Relaxed structures from a DFT study of the etch step *Au + *Br → AuBr(g) (the Au is an adatom, and takes Br from the terrace) on Au(111) with 0.9 Br per nm² on its terrace

They can include metastable forms and reference structures, such as a clean host or a free molecule. Learned potentials proposed many of the starting structures, and made any amorphous part.

A slab (Au65Br), relaxed in r2SCAN+rVV10 with the first 32 atoms held:
66
Lattice="11.5975 0 0 -5.7987 10.0437 0 0 0 22.5" pbc="T T F"
Au 0 1.674 6
Au 2.899 1.674 6
Au 5.799 1.674 6
Au 8.698 1.674 6
Au -1.45 4.185 6
Au 1.45 4.185 6
Au 4.349 4.185 6
Au 7.248 4.185 6
Au -2.899 6.696 6
Au 0 6.696 6
Au 2.899 6.696 6
Au 5.799 6.696 6
Au -4.349 9.207 6
Au -1.45 9.207 6
Au 1.45 9.207 6
Au 4.349 9.207 6
Au 1.45 0.837 8.367
Au 4.349 0.837 8.367
Au 7.248 0.837 8.367
Au 10.148 0.837 8.367
Au 0 3.348 8.367
Au 2.899 3.348 8.367
Au 5.799 3.348 8.367
Au 8.698 3.348 8.367
Au -1.45 5.859 8.367
Au 1.45 5.859 8.367
Au 4.349 5.859 8.367
Au 7.248 5.859 8.367
Au -2.899 8.37 8.367
Au 0 8.37 8.367
Au 2.899 8.37 8.367
Au 5.799 8.37 8.367
Au 0.002 0.025 10.706
Au 2.887 0.026 10.708
Au 4.345 2.516 10.716
Au 7.246 2.513 10.715
Au 10.146 2.509 10.715
Au -2.901 5.024 10.721
Au 0.009 5.006 10.715
Au 2.884 5.011 10.719
Au 5.793 5.025 10.719
Au -4.359 7.55 10.706
Au 1.442 7.533 10.743
Au -1.482 7.557 10.682
Au 4.361 7.553 10.69
Au 0.006 10.04 10.749
Au 1.449 2.534 10.76
Au 2.874 10.035 10.753
Au -0.205 6.729 12.972
Au 3.08 6.727 12.991
Au -0.008 1.665 13.131
Au 2.912 1.661 13.136
Au 5.797 1.707 13.119
Au 8.703 1.703 13.118
Au -1.462 4.169 13.108
Au 4.362 4.169 13.118
Au 7.245 4.181 13.116
Au -2.977 6.705 13.117
Au 5.854 6.704 13.118
Au -4.355 9.229 13.133
Au 4.392 9.249 13.1
Au -1.495 9.254 13.101
Au 1.457 4.101 13.225
Au 1.449 9.248 13.163
Au 1.423 6.086 14.991
Br 1.354 8.486 15.818

A slab (Au65Br), relaxed in r2SCAN+rVV10 with the first 32 atoms held:
66
Lattice="11.5975 0 0 -5.7987 10.0437 0 0 0 22.5" pbc="T T F"
Au 0 1.674 6
Au 2.899 1.674 6
Au 5.799 1.674 6
Au 8.698 1.674 6
Au -1.45 4.185 6
Au 1.45 4.185 6
Au 4.349 4.185 6
Au 7.248 4.185 6
Au -2.899 6.696 6
Au 0 6.696 6
Au 2.899 6.696 6
Au 5.799 6.696 6
Au -4.349 9.207 6
Au -1.45 9.207 6
Au 1.45 9.207 6
Au 4.349 9.207 6
Au 1.45 0.837 8.367
Au 4.349 0.837 8.367
Au 7.248 0.837 8.367
Au 10.148 0.837 8.367
Au 0 3.348 8.367
Au 2.899 3.348 8.367
Au 5.799 3.348 8.367
Au 8.698 3.348 8.367
Au -1.45 5.859 8.367
Au 1.45 5.859 8.367
Au 4.349 5.859 8.367
Au 7.248 5.859 8.367
Au -2.899 8.37 8.367
Au 0 8.37 8.367
Au 2.899 8.37 8.367
Au 5.799 8.37 8.367
Au 2.895 0.01 10.716
Au 5.797 0.004 10.729
Au 1.459 2.512 10.715
Au 4.343 2.514 10.715
Au 7.243 2.51 10.729
Au 10.136 2.514 10.716
Au -2.905 5.031 10.713
Au 0 5.021 10.702
Au 2.903 5.013 10.716
Au 5.788 5.021 10.716
Au -4.347 7.532 10.708
Au -1.461 7.532 10.713
Au 1.442 7.541 10.716
Au 4.343 7.546 10.727
Au 5.784 10.042 10.727
Au 8.693 0.002 10.759
Au 2.822 1.632 13.108
Au 5.851 1.644 13.064
Au 0.001 1.696 13.083
Au 8.736 1.784 13.096
Au -1.44 4.227 13.11
Au 1.434 4.194 13.115
Au 7.249 4.23 13.115
Au 4.347 4.273 13.108
Au -2.902 6.697 13.13
Au -0.031 6.666 13.11
Au 2.881 6.684 13.083
Au 5.827 6.702 13.116
Au 1.373 9.118 13.096
Au -4.341 9.179 13.116
Au -1.489 9.183 13.115
Au 4.419 9.166 13.108
Au 4.374 2.497 15.136
Br 8.646 0.031 15.243

A slab (Au65Br), relaxed in r2SCAN+rVV10 with the first 32 atoms held:
66
Lattice="11.5975 0 0 -5.7987 10.0437 0 0 0 22.5" pbc="T T F"
Au 0 1.674 6
Au 2.899 1.674 6
Au 5.799 1.674 6
Au 8.698 1.674 6
Au -1.45 4.185 6
Au 1.45 4.185 6
Au 4.349 4.185 6
Au 7.248 4.185 6
Au -2.899 6.696 6
Au 0 6.696 6
Au 2.899 6.696 6
Au 5.799 6.696 6
Au -4.349 9.207 6
Au -1.45 9.207 6
Au 1.45 9.207 6
Au 4.349 9.207 6
Au 1.45 0.837 8.367
Au 4.349 0.837 8.367
Au 7.248 0.837 8.367
Au 10.148 0.837 8.367
Au 0 3.348 8.367
Au 2.899 3.348 8.367
Au 5.799 3.348 8.367
Au 8.698 3.348 8.367
Au -1.45 5.859 8.367
Au 1.45 5.859 8.367
Au 4.349 5.859 8.367
Au 7.248 5.859 8.367
Au -2.899 8.37 8.367
Au 0 8.37 8.367
Au 2.899 8.37 8.367
Au 5.799 8.37 8.367
Au 2.902 0.013 10.741
Au 5.779 0.009 10.731
Au 8.696 0.01 10.707
Au 11.588 0.012 10.703
Au 1.451 2.517 10.733
Au 7.235 2.509 10.728
Au 10.134 2.522 10.703
Au -2.901 5.031 10.7
Au -0.007 5.019 10.712
Au 2.888 5.024 10.722
Au 5.796 5.027 10.708
Au -1.455 7.549 10.725
Au 1.446 7.523 10.719
Au 4.34 7.533 10.726
Au 7.245 7.535 10.706
Au 4.339 2.507 10.755
Au 4.442 4.207 13.049
Au -0.072 1.664 13.122
Au 5.943 1.733 13.097
Au 8.738 1.676 13.132
Au 2.74 1.75 13.106
Au -1.497 4.191 13.124
Au 1.316 4.198 13.111
Au 7.292 4.228 13.119
Au -2.927 6.677 13.122
Au -0.005 6.681 13.123
Au 5.812 6.729 13.124
Au 2.903 6.787 13.112
Au -1.461 9.079 13.093
Au -4.389 9.197 13.07
Au 1.464 9.22 13.066
Au 4.35 9.23 13.121
Au 2.929 4.984 15.122
Br 4.326 0.902 15.153

A slab (Au65Br), relaxed in r2SCAN+rVV10 with the first 32 atoms held:
66
Lattice="11.5975 0 0 -5.7987 10.0437 0 0 0 22.5" pbc="T T F"
Au 0 1.674 6
Au 2.899 1.674 6
Au 5.799 1.674 6
Au 8.698 1.674 6
Au -1.45 4.185 6
Au 1.45 4.185 6
Au 4.349 4.185 6
Au 7.248 4.185 6
Au -2.899 6.696 6
Au 0 6.696 6
Au 2.899 6.696 6
Au 5.799 6.696 6
Au -4.349 9.207 6
Au -1.45 9.207 6
Au 1.45 9.207 6
Au 4.349 9.207 6
Au 1.45 0.837 8.367
Au 4.349 0.837 8.367
Au 7.248 0.837 8.367
Au 10.148 0.837 8.367
Au 0 3.348 8.367
Au 2.899 3.348 8.367
Au 5.799 3.348 8.367
Au 8.698 3.348 8.367
Au -1.45 5.859 8.367
Au 1.45 5.859 8.367
Au 4.349 5.859 8.367
Au 7.248 5.859 8.367
Au -2.899 8.37 8.367
Au 0 8.37 8.367
Au 2.899 8.37 8.367
Au 5.799 8.37 8.367
Au 0.002 0.023 10.705
Au 2.887 0.021 10.705
Au 4.342 2.509 10.712
Au 7.24 2.51 10.714
Au 10.14 2.508 10.713
Au 0.007 5.004 10.714
Au 2.882 5.006 10.715
Au 5.79 5.022 10.72
Au 8.692 5.022 10.72
Au -4.355 7.547 10.706
Au 1.444 7.53 10.744
Au -1.478 7.551 10.684
Au 4.367 7.552 10.686
Au 1.445 2.532 10.758
Au 0.009 10.034 10.751
Au 2.875 10.033 10.75
Au -0.201 6.719 12.976
Au 3.087 6.721 12.981
Au -0.017 1.659 13.126
Au 2.901 1.657 13.128
Au 5.785 1.699 13.118
Au 8.692 1.695 13.113
Au -1.472 4.163 13.106
Au 4.356 4.163 13.113
Au 7.24 4.173 13.118
Au -2.973 6.696 13.116
Au 5.858 6.698 13.119
Au -4.357 9.222 13.134
Au -1.506 9.244 13.101
Au 4.388 9.246 13.096
Au 1.446 4.095 13.223
Au 1.432 9.242 13.165
Au 1.44 6.079 14.987
Br 1.435 8.479 15.817

A slab (Au65Br), relaxed in r2SCAN+rVV10 with the first 32 atoms held:
66
Lattice="11.5975 0 0 -5.7987 10.0437 0 0 0 22.5" pbc="T T F"
Au 0 1.674 6
Au 2.899 1.674 6
Au 5.799 1.674 6
Au 8.698 1.674 6
Au -1.45 4.185 6
Au 1.45 4.185 6
Au 4.349 4.185 6
Au 7.248 4.185 6
Au -2.899 6.696 6
Au 0 6.696 6
Au 2.899 6.696 6
Au 5.799 6.696 6
Au -4.349 9.207 6
Au -1.45 9.207 6
Au 1.45 9.207 6
Au 4.349 9.207 6
Au 1.45 0.837 8.367
Au 4.349 0.837 8.367
Au 7.248 0.837 8.367
Au 10.148 0.837 8.367
Au 0 3.348 8.367
Au 2.899 3.348 8.367
Au 5.799 3.348 8.367
Au 8.698 3.348 8.367
Au -1.45 5.859 8.367
Au 1.45 5.859 8.367
Au 4.349 5.859 8.367
Au 7.248 5.859 8.367
Au -2.899 8.37 8.367
Au 0 8.37 8.367
Au 2.899 8.37 8.367
Au 5.799 8.37 8.367
Au 0.005 0.014 10.71
Au 8.692 0.009 10.711
Au -1.449 2.518 10.72
Au 4.344 2.484 10.681
Au 7.249 2.51 10.712
Au -2.893 5.029 10.71
Au 0.016 5.013 10.748
Au 2.892 5.024 10.731
Au 5.801 5.038 10.734
Au -1.463 7.527 10.715
Au 1.419 7.549 10.682
Au 4.359 7.535 10.734
Au -2.915 10.041 10.716
Au -0.018 10.038 10.707
Au 1.447 2.539 10.75
Au 7.224 7.524 10.76
Au 4.414 4.039 12.982
Au 2.8 6.836 12.988
Au 2.881 1.642 13.132
Au 5.821 1.63 13.107
Au -0.01 1.684 13.121
Au 8.704 1.685 13.13
Au -1.455 4.182 13.121
Au 7.294 4.167 13.088
Au -2.883 6.692 13.122
Au -0.045 6.706 13.137
Au -4.35 9.232 13.12
Au -1.467 9.202 13.119
Au 1.416 9.259 13.11
Au 4.349 9.266 13.085
Au 5.831 6.72 13.178
Au 1.403 4.173 13.265
Au 3.139 5.162 15.054
Br 5.237 6.367 15.833

A slab (Au65Br), relaxed in r2SCAN+rVV10 with the first 32 atoms held:
66
Lattice="11.5975 0 0 -5.7987 10.0437 0 0 0 22.5" pbc="T T F"
Au 0 1.674 6
Au 2.899 1.674 6
Au 5.799 1.674 6
Au 8.698 1.674 6
Au -1.45 4.185 6
Au 1.45 4.185 6
Au 4.349 4.185 6
Au 7.248 4.185 6
Au -2.899 6.696 6
Au 0 6.696 6
Au 2.899 6.696 6
Au 5.799 6.696 6
Au -4.349 9.207 6
Au -1.45 9.207 6
Au 1.45 9.207 6
Au 4.349 9.207 6
Au 1.45 0.837 8.367
Au 4.349 0.837 8.367
Au 7.248 0.837 8.367
Au 10.148 0.837 8.367
Au 0 3.348 8.367
Au 2.899 3.348 8.367
Au 5.799 3.348 8.367
Au 8.698 3.348 8.367
Au -1.45 5.859 8.367
Au 1.45 5.859 8.367
Au 4.349 5.859 8.367
Au 7.248 5.859 8.367
Au -2.899 8.37 8.367
Au 0 8.37 8.367
Au 2.899 8.37 8.367
Au 5.799 8.37 8.367
Au 5.792 0.001 10.719
Au 8.688 0.001 10.719
Au 11.595 0 10.707
Au 1.445 2.503 10.709
Au 4.344 2.51 10.717
Au 7.24 2.513 10.717
Au 10.138 2.515 10.718
Au -0.009 5.032 10.721
Au 2.893 5.025 10.721
Au 5.795 5.023 10.717
Au 8.692 5.025 10.718
Au -4.347 7.537 10.709
Au -1.453 7.533 10.73
Au 1.434 7.533 10.721
Au 4.352 7.539 10.711
Au -2.903 10.037 10.71
Au 1.42 4.061 13.038
Au 2.984 6.779 13.044
Au -0.03 1.638 13.108
Au 2.912 1.644 13.106
Au 5.797 1.676 13.125
Au 8.68 1.68 13.115
Au -1.476 4.181 13.107
Au 4.363 4.173 13.095
Au 7.245 4.179 13.122
Au -2.932 6.698 13.114
Au -0.077 6.741 13.132
Au 5.827 6.694 13.104
Au -4.353 9.205 13.12
Au -1.473 9.23 13.116
Au 1.434 9.228 13.109
Au 4.363 9.245 13.108
Au 1.493 5.821 15.071
Br 2.799 4.99 16.903
